Relaxed structures: amorphous Al27Mg25Si25P23 oxide

A learned potential made each cell by melting and quenching, and DFT then relaxed it at 0 K.

A cell of the glass, with its volume free (Al10Mg9O62P8Si9), relaxed in r2SCAN+rVV10:
98
Lattice="10.5362 0 0 0 10.5362 0 0 0 10.5362" pbc="T T T"
O 4.049 2.284 0.084
O 4.437 5.447 0.342
O 7.841 9.57 0.286
Mg 4.578 9.228 0.485
O 7.544 2.327 0.64
Al 1 4.164 0.712
O 0.533 0.732 0.847
Si 8.373 3.748 0.821
Al 0.946 9.541 0.821
Mg 2.505 1.262 0.938
O 9.981 3.304 1.033
O 2.707 9.67 1.108
Mg 4.294 3.797 1.302
O 1.059 5.801 1.284
O 8.06 7.244 1.346
P 8.442 8.764 1.404
O 9.95 8.83 1.45
O 2.194 3.278 1.754
Al 10.106 1.702 1.914
O 7.775 4.155 2.278
O 5.156 9.5 2.274
Al 7.117 2.327 2.575
O 3.439 1.097 2.694
O 5.438 3.042 2.707
O 7.831 9.281 2.733
Mg 7.199 5.987 2.812
O 8.695 1.474 2.882
Si 1.387 5.857 2.862
O 5.357 6.491 2.935
Al 3.28 9.828 2.865
O 3.313 8.021 3.046
O 1.249 9.611 3.078
O 3.006 5.673 3.168
O 0.622 1.909 3.338
Si 1.663 3.117 3.337
Si 6.353 9.788 3.289
O 6.269 0.868 3.518
O 0.779 4.494 3.506
P 4.047 6.822 3.591
O 0.675 7.154 3.555
Al 4.628 1.843 3.76
P 0.748 8.6 4.086
O 8.463 6.294 4.308
O 2.809 3.114 4.472
Mg 10.097 0.744 4.586
O 6.256 8.861 4.607
O 9.92 8.994 4.624
O 3.522 10.195 4.691
O 6.619 4.875 5.082
O 4.103 6.858 5.092
O 1.757 8.564 5.273
O 5.194 2.39 5.416
O 8.935 3.959 5.363
P 8.165 5.247 5.409
O 1.265 0.463 5.591
P 2.407 10.04 5.732
Mg 8.984 7.691 5.849
Al 2.643 4.142 5.903
O 1.609 5.577 5.85
Si 5.689 3.847 5.97
O 8.961 1.025 6.122
Si 6.174 9.076 6.218
O 4.316 4.67 6.296
O 5.676 0.001 6.499
O 7.827 9.136 6.643
O 8.281 6.018 6.706
Mg 8.704 2.843 6.94
Al 4.327 6.603 6.869
O 5.521 7.879 7.002
Al 5.971 1.546 7.125
O 6.716 3.22 7.082
O 2.928 9.82 7.092
Si 1.341 6.454 7.167
O 1.931 3.32 7.281
O 0.154 7.63 7.265
Si 8.523 10.517 7.26
O 2.724 7.153 7.573
O 7.507 0.921 8.152
O 10.112 3.145 8.189
O 9.697 9.896 8.182
O 4.709 1.905 8.264
P 0.92 3.784 8.326
O 0.785 5.356 8.281
O 4.746 5.798 8.435
Si 10.225 8.437 8.686
Mg 2.774 8.891 8.747
O 9.103 7.525 9.317
O 3.005 0.396 9.465
P 4.272 1.225 9.541
O 1.513 3.549 9.721
O 0.954 8.759 9.667
P 4.846 6.431 9.807
O 4.031 7.764 9.892
O 5.387 0.245 10.037
O 6.294 6.916 10.017
Mg 7.276 0.714 10.089
Al 7.971 6.574 10.155
O 8.31 4.884 10.26

A cell of the glass, with its volume free (Al10Mg9O62P8Si9), relaxed in r2SCAN+rVV10:
98
Lattice="10.664 0 0 0 10.664 0 0 0 10.664" pbc="T T T"
O 6.067 8.8 0.148
Si 9.923 10.624 0.238
O 8.715 6.934 0.778
Si 3.484 2.997 0.91
O 4.251 0.031 1.037
O 7.314 3.719 1.121
O 1.429 6.29 1.083
Mg 1.975 10.256 1.141
Si 5.538 1.022 1.191
O 3.371 4.569 1.237
O 6.148 5.941 1.277
O 10.3 3.032 1.426
O 2.155 2.224 1.463
O 4.848 2.458 1.54
Al 6.075 7.702 1.484
Mg 8.483 2.24 1.642
O 10.606 0.006 1.768
O 4.387 8.087 1.862
P 6.871 4.852 2.072
Si 2.319 5.413 2.133
O 6.752 0.785 2.286
Si 0.935 2.949 2.318
Si 8.642 7.003 2.358
O 8.162 5.442 2.746
O 1.888 8.8 2.692
O 7.309 7.938 2.768
O 1.363 4.379 2.909
Si 3.271 7.973 2.989
O 5.992 4.346 3.174
O 2.943 6.406 3.23
O 9.902 7.496 3.196
Al 10.289 0.679 3.349
O 8.767 1.528 3.429
O 0.911 1.91 3.617
Al 0.518 8.449 3.831
Si 7.23 0.869 3.925
O 3.226 0.343 4.123
O 5.666 10.124 4.135
O 3.664 3.06 4.251
O 3.845 8.584 4.411
O 10.58 10.009 4.429
Al 5.332 3.385 4.497
Al 2.493 1.913 4.65
O 6.401 2.012 4.66
Mg 7.038 8.478 4.713
P 4.268 10.066 4.705
O 7.988 10.36 4.82
O 6.823 6.552 5.349
O 1.232 7.758 5.257
Al 9.485 10.232 5.836
O 5.504 4.46 5.895
O 1.887 1.922 6.25
O 4.259 10.194 6.226
P 6.287 5.655 6.423
O 9.004 8.724 6.593
O 6.569 8.813 6.621
P 1.671 7.477 6.686
O 10.368 0.569 6.886
O 3.172 7.725 6.917
O 1.542 5.994 7.003
O 9.88 4.454 7.131
O 7.448 4.995 7.27
O 5.372 6.387 7.434
Mg 4.913 8.355 7.382
Si 1.027 1.259 7.456
P 7.791 9.062 7.502
O 0.942 8.427 7.639
Al 3.855 0.242 7.791
Mg 1.066 4.223 7.754
O 4.415 1.869 7.872
Mg 3.483 5.923 7.86
O 3.142 4.027 7.952
O 7.815 10.5 7.982
O 2.114 0.092 8.062
P 8.802 4.856 8.078
O 0.725 2.407 8.542
P 4.122 3.128 8.68
O 7.759 8.173 8.743
O 9.066 6.126 8.826
O 4.684 9.74 8.783
O 8.544 3.716 9.111
O 5.381 3.833 9.093
Al 1.481 9.272 9.117
O 2.632 6.463 9.544
O 0.686 4.904 9.773
Mg 6.917 2.996 9.895
O 0.354 7.505 9.928
Al 9.119 7.584 9.889
Mg 7.249 10.126 9.867
O 3.391 2.635 9.988
Mg 10.243 3 10.015
O 0.624 10.471 10.079
P 1.279 6.26 10.172
O 2.687 9.059 10.381
O 6.338 1.162 10.454
Al 4.402 9.34 10.516
O 9.089 1.321 10.643
O 8.991 9.362 10.571

A cell of the glass, with its volume free (Al9Mg9O63P9Si9), relaxed in r2SCAN+rVV10:
99
Lattice="10.9828 0 0 0 10.9828 0 0 0 10.9828" pbc="T T T"
O 8.952 9.025 0.29
O 0.468 9.089 0.317
O 7.61 1.904 0.424
O 1.184 0.747 0.591
O 3.441 7.854 0.728
Mg 7.804 10.785 0.687
Si 8.964 2.72 0.775
O 4.974 3.569 0.767
O 8.539 4.315 0.883
O 3.628 0.34 1.118
P 2.539 1.368 1.125
Mg 4.954 6.7 1.404
O 9.052 6.574 1.462
Mg 3.631 9.473 1.733
P 8.197 5.413 1.905
O 6.692 5.63 1.893
Al 9.173 8.246 1.883
O 9.386 10.966 1.894
Mg 0.402 10.32 1.981
O 6.512 10.559 2.208
O 2.261 2.185 2.333
O 9.5 2.524 2.301
O 3.966 5.386 2.532
O 5.265 8.426 2.488
Mg 5.554 4.024 2.564
O 7.729 8.463 2.803
O 10.594 8.668 2.777
O 2.097 10.116 2.904
Si 9.523 1.101 3.048
P 6.441 9.266 2.965
O 6.606 2.595 3.271
O 8.601 5.031 3.368
O 10.906 0.764 3.788
P 3.71 5.156 4.031
O 8.369 1.13 4.237
Mg 2.123 2.386 4.318
O 2.519 4.306 4.348
P 2.663 10.445 4.323
O 3.315 0.797 4.402
Si 10.685 8.305 4.362
P 7.095 1.992 4.531
O 5.048 4.572 4.549
O 9.418 7.276 4.528
O 3.6 9.231 4.523
O 6.4 9.434 4.541
O 1.069 7.603 4.708
Si 8.66 5.861 4.827
O 3.702 6.55 4.75
O 6.08 0.999 5.16
Al 2.667 7.899 5.21
O 10.086 9.559 5.222
O 7.263 6.351 5.386
O 1.572 10.244 5.393
Al 0.024 0.161 5.487
O 7.448 3.004 5.636
Mg 8.278 8.645 5.71
O 9.627 5.052 5.828
O 1.033 1.842 5.91
Mg 5.422 6.123 5.923
Si 6.151 10.492 5.854
O 7.545 10.263 6.604
O 4.886 10.134 6.726
O 2.937 7.894 6.936
O 10.107 0.764 6.97
O 0.975 5.716 7.092
O 5.036 2.836 7.199
Si 10.558 4.98 7.159
O 3.758 5.269 7.216
Si 0.247 1.961 7.316
Al 6.772 3.116 7.257
O 8.998 7.874 7.307
O 5.597 7.433 7.479
O 10.582 3.431 7.556
Al 4.388 8.744 7.634
Al 2.435 6.36 7.735
Si 4.596 4.152 7.968
Mg 8.486 0.187 8.066
O 6.192 4.813 8.09
O 7.6 2.11 8.361
O 9.722 5.731 8.41
P 9.127 7.141 8.58
O 0.983 1.546 8.684
Al 6.204 6.532 8.852
O 4.027 8.911 9.311
O 2.582 6.667 9.416
O 7.84 6.967 9.369
O 10.196 7.962 9.441
O 3.982 3.946 9.466
O 10.227 10.547 9.685
O 7.431 10.832 9.747
Al 6.881 1.47 9.827
O 5.172 1.826 9.958
Al 0.184 1.133 10.137
Si 3.691 7.572 10.151
O 5.147 6.671 10.255
P 10.255 9.196 10.432
P 4.337 2.921 10.584
O 10.065 2.357 10.666
O 2.899 2.379 10.907

A cell of the glass, with its volume free (Al10Mg9O62P8Si9), relaxed in r2SCAN+rVV10:
98
Lattice="10.6921 0 0 0 10.6921 0 0 0 10.6921" pbc="T T T"
O 4.375 10.68 0.014
O 7.01 0.344 0.119
O 0.227 3.45 0.08
O 3.575 3.515 0.101
O 6.538 3.302 0.712
O 9.552 9.196 0.83
Al 2.885 10.304 0.777
Mg 8.857 0.271 0.872
P 9.804 7.717 0.885
O 0.679 7.449 1.019
O 5.873 8.819 1.05
O 8.567 4.825 1.294
Al 9.891 3.752 1.439
Si 3.221 4.261 1.444
O 2.442 5.679 1.393
O 2.229 1.102 1.454
O 9.501 2.076 1.921
Si 6.09 3.42 2.237
O 9.38 7.116 2.25
O 2.892 9.275 2.183
O 4.639 4.343 2.283
O 2.226 3.352 2.408
O 6.695 6.708 2.441
Si 6.188 8.24 2.48
Mg 0.87 6.284 2.627
P 2.239 1.849 2.758
O 10.623 4.541 2.82
Al 8.166 5.794 2.754
O 5.998 2.011 2.963
O 7.401 9.109 3.105
O 6.912 4.355 3.322
O 4.772 7.864 3.316
O 9.357 0.138 3.436
Si 9.98 1.636 3.419
Mg 5.131 5.901 3.431
O 0.926 1.527 3.514
Si 3.726 9.178 3.559
O 3.367 1.612 3.704
O 4.935 10.231 3.719
Al 5.069 1.179 4.117
Si 8.233 9.931 4.187
Al 9.931 4.441 4.405
O 8.742 5.737 4.484
O 1.079 6.604 4.483
O 9.601 2.682 4.592
O 2.837 9.16 4.895
O 7.277 0.157 5.141
O 4.868 5.327 5.168
Mg 6.37 3.97 5.294
O 8.892 8.993 5.366
O 5.254 2.108 5.685
O 0.406 4.577 5.74
P 1.004 6.069 5.888
Mg 8.678 7.058 6.023
O 3.124 1.017 6.383
Al 3.123 9.928 6.429
O 3.341 3.523 6.471
O 8.196 3.645 6.549
Al 7.755 9.864 6.524
O 2.345 6.026 6.578
P 4.033 2.193 6.681
Al 4.001 5.256 6.672
O 10.624 6.8 6.725
Mg 10.104 3.081 6.755
O 4.736 9.611 6.948
O 7.028 8.351 6.966
O 6.104 4.624 7.203
O 10.403 1.357 7.511
P 7.546 4.516 7.659
O 8.267 5.881 7.724
O 1.915 9.571 7.658
O 4.848 7.113 7.827
Si 5.611 8.554 7.756
O 8.269 0.101 7.885
O 4.488 2.198 8.173
O 10.271 4.161 8.421
P 9.609 0.556 8.486
O 3.878 5.026 8.534
Mg 10.127 6.358 8.652
O 10.379 9.879 8.745
O 1.786 3.093 8.851
P 1.166 9.303 8.935
O 7.62 3.807 9.033
Al 3.51 3.393 9.091
O 0.939 7.828 9.177
O 5.97 9.146 9.212
Si 4.544 6.368 9.289
P 0.695 3.977 9.427
O 1.157 5.433 9.647
O 9.282 1.226 9.813
Mg 7.208 2.113 10.011
O 5.808 6.051 10.144
O 3.435 7.239 10.053
O 1.744 9.969 10.159
O 9.271 6.951 10.371
Mg 7.274 5.037 10.593
Al 1.881 6.757 10.581
Si 5.802 9.969 10.604

A cell of the glass, with its volume free (Al10Mg9O62P8Si9), relaxed in r2SCAN+rVV10:
98
Lattice="10.6561 0 0 0 10.6561 0 0 0 10.6561" pbc="T T T"
O 10.069 1.339 0.143
O 0.299 4.168 0.053
Al 8.488 6.563 0.338
Si 3.14 7.662 0.339
O 8.751 8.345 0.341
Si 1.733 3.839 0.57
O 4.099 1.791 0.758
O 6.8 6.733 0.855
P 6.552 0.464 1.033
Mg 1.057 10.128 1.096
O 1.759 2.266 1.207
O 4.545 7.555 1.28
O 2.3 8.6 1.293
O 6.776 1.926 1.434
O 5.015 5.033 1.39
O 7.997 10.58 1.435
Mg 8.995 1.872 1.739
O 9.465 6.129 1.731
P 5.579 6.393 1.668
Si 8.727 9.12 1.741
O 5.5 10.298 1.705
P 3.044 1.633 1.843
O 2.211 4.646 1.848
Mg 5.337 3.189 1.954
O 2.594 0.252 2.246
O 9.26 3.694 2.229
O 10.213 9.498 2.336
Mg 3.86 9.328 2.549
P 9.497 5.041 2.81
O 7.876 8.455 2.959
O 3.665 2.35 3.062
O 5.834 6.608 3.168
Si 1.859 5.229 3.291
O 2.317 6.773 3.267
O 9.681 1.25 3.486
O 0.229 5.15 3.52
O 6.188 3.612 3.599
O 8.479 5.385 3.888
O 1.183 2.474 3.988
Al 10.394 9.535 4.167
O 2.736 4.549 4.427
Al 6.921 5.944 4.383
O 3.091 9.005 4.399
P 0.066 1.587 4.517
Si 2.118 7.732 4.544
Si 7.625 8.829 4.537
Al 2.86 2.864 4.619
O 0.593 8.153 4.71
O 0.763 0.185 4.829
O 6.301 9.648 4.857
P 6.14 3.497 5.1
O 8.925 9.578 5.072
O 7.495 7.354 5.364
O 4.743 2.855 5.521
O 6.126 4.963 5.6
O 7.245 2.704 5.701
O 10.162 2.133 5.839
Mg 2.503 10.341 5.824
O 2.487 6.818 5.881
O 2.524 1.971 6.149
O 4.358 0.049 6.394
Al 5.946 10.032 6.531
O 1.061 4.751 6.629
Al 4.152 1.719 6.77
P 1.898 5.935 6.996
Mg 8.443 2.05 7.059
Mg 0.901 2.869 7.054
Al 7.636 7.357 7.187
O 6.827 0.649 7.47
O 6.644 8.744 7.549
O 2.047 9.705 7.628
O 0.948 6.925 7.742
O 3.083 5.535 7.842
O 7.512 5.78 7.88
O 9.15 8.143 7.902
O 9.359 0.679 8.326
Mg 8.076 9.909 8.421
O 4.458 1.896 8.467
O 9.701 3.173 8.541
O 6.992 3.118 8.595
O 1.147 1.872 8.707
Si 10.442 7.547 8.674
Al 6.152 1.598 8.802
Si 6.893 4.716 8.947
P 2.046 9.417 9.079
Si 10.273 1.671 9.233
O 5.392 5.079 9.328
Al 3.685 5.133 9.439
O 3.227 8.48 9.5
O 0.654 8.712 9.488
Mg 2.889 1.748 9.636
Al 9.707 4.545 9.63
O 9.886 6.36 9.632
O 2.838 3.712 10.04
O 6.513 0.422 10.125
O 2.1 10.584 10.054
O 8.032 4.877 10.197
O 2.805 6.22 10.473

A cell of the glass, with its volume free (Al9Mg9O63P9Si9), relaxed in r2SCAN+rVV10:
99
Lattice="10.6804 0 0 0 10.6804 0 0 0 10.6804" pbc="T T T"
O 2.25 6.384 0.045
Si 5.608 3.672 0.07
Si 10.026 0.953 0.226
O 7.094 2.924 0.299
P 8.471 3.632 0.347
O 0.383 8.147 0.279
O 4.523 2.549 0.547
O 9.485 2.481 0.605
Si 4.24 0.979 0.753
Mg 5.125 6.559 0.794
O 8.488 7.929 0.778
Si 1.286 5.26 0.875
O 5.512 4.689 1.301
O 5.039 8.673 1.25
Mg 1.358 9.817 1.289
O 8.588 4.71 1.361
O 10.336 0.183 1.595
O 2.94 0.539 1.696
O 5.487 0.526 1.738
O 2.245 4.16 1.672
Mg 9.375 6.515 1.762
O 0.567 6.038 2.076
O 3.924 6.363 2.377
Si 5.428 9.749 2.447
Mg 5.179 3.403 2.872
O 1.763 8.466 2.953
O 0.782 2.6 3.052
P 1.976 3.486 3.08
O 6.857 9.433 3.128
Mg 10.31 1.081 3.333
O 3.265 2.625 3.302
Mg 2.055 6.512 3.282
O 8.668 7.448 3.312
Al 3.066 0.75 3.531
O 5.977 7.102 3.596
P 4.707 6.207 3.688
O 4.337 9.88 3.682
O 1.336 0.014 3.822
Si 7.287 8.064 3.844
O 6.341 2.215 3.851
O 1.864 4.62 4.115
O 5.096 4.848 4.126
P 1.325 9.193 4.231
O 8.676 1.318 4.261
O 3.678 6.841 4.621
O 10.594 8.803 4.587
P 7.561 2.209 4.717
O 8.115 3.72 4.679
O 9.515 5.73 4.906
Al 9.445 7.499 4.985
O 3.327 0.758 5.257
O 7.728 8.156 5.404
O 2.305 8.928 5.391
Al 4.241 9.972 5.581
P 9.082 4.483 5.673
O 10.368 3.655 5.785
O 1.452 6.472 6.044
Al 1.216 4.598 6.111
O 7.244 1.991 6.217
Al 3.025 7.25 6.168
O 5.615 10.635 6.406
Mg 3.026 1.871 6.727
O 2.535 3.706 6.673
O 9.714 7.582 6.749
O 4.288 8.469 6.681
O 8.323 4.775 6.943
Si 6.029 1.308 7.158
Al 8.063 8.059 7.258
O 4.832 2.345 7.373
O 3.947 6.159 7.372
Al 0.409 6.871 7.479
O 6.51 7.072 7.517
O 8.236 9.736 7.633
O 0.32 5.181 7.773
Si 4.951 7.389 7.777
O 1.841 0.851 7.911
Mg 3.923 4.054 8.012
O 6.753 0.966 8.606
O 0.045 2.496 8.584
Mg 7.223 5.379 8.564
O 1.436 7.654 8.683
P 1.392 1.818 8.97
Al 10.374 4.141 8.972
O 8.574 7.355 8.964
Si 7.769 10.443 8.963
O 5.5 4.352 9.296
O 4.621 7.831 9.282
O 2.446 2.826 9.358
O 8.653 4.173 9.563
O 8.948 0.301 9.928
O 7.03 9.182 9.851
O 4.312 0.154 10.074
P 1.606 7.752 10.204
P 7.735 7.778 10.194
O 0.875 0.97 10.253
O 6.697 6.656 10.309
Al 4.359 9.147 10.332
O 0.331 4.648 10.487
O 2.612 8.859 10.59
